Relaxed crystal structures

Cu2BrCl (I-42d), relaxed in r2SCAN+rVV10:
{"group": "I-42d", "cell": {"a": 5.455, "c": 10.993}, "sites": [["Cl", "4a", 0, 0, 0], ["Br", "4b", 0, 0, 0.5], ["Cu", "8d", 0.2274, 0.25, 0.125]]}

Cu4I3Cl (P-43m), relaxed in r2SCAN+rVV10:
{"group": "P-43m", "cell": {"a": 5.827}, "sites": [["Cl", "1a", 0, 0, 0], ["I", "3c", 0, 0.5, 0.5], ["Cu", "4e", 0.2344, 0.2344, 0.2344]]}

Cu4Br3Cl (P-43m), relaxed in r2SCAN+rVV10:
{"group": "P-43m", "cell": {"a": 5.544}, "sites": [["Cl", "1a", 0, 0, 0], ["Br", "3c", 0, 0.5, 0.5], ["Cu", "4e", 0.2399, 0.2399, 0.2399]]}

Cu4BrCl3 (P-43m), relaxed in r2SCAN+rVV10:
{"group": "P-43m", "cell": {"a": 5.396}, "sites": [["Br", "1a", 0, 0, 0], ["Cl", "3c", 0, 0.5, 0.5], ["Cu", "4e", 0.2614, 0.2614, 0.2614]]}

AgCu3Cl4 (P-43m), relaxed in r2SCAN+rVV10:
{"group": "P-43m", "cell": {"a": 5.472}, "sites": [["Ag", "1a", 0, 0, 0], ["Cu", "3c", 0, 0.5, 0.5], ["Cl", "4e", 0.2685, 0.2685, 0.2685]]}
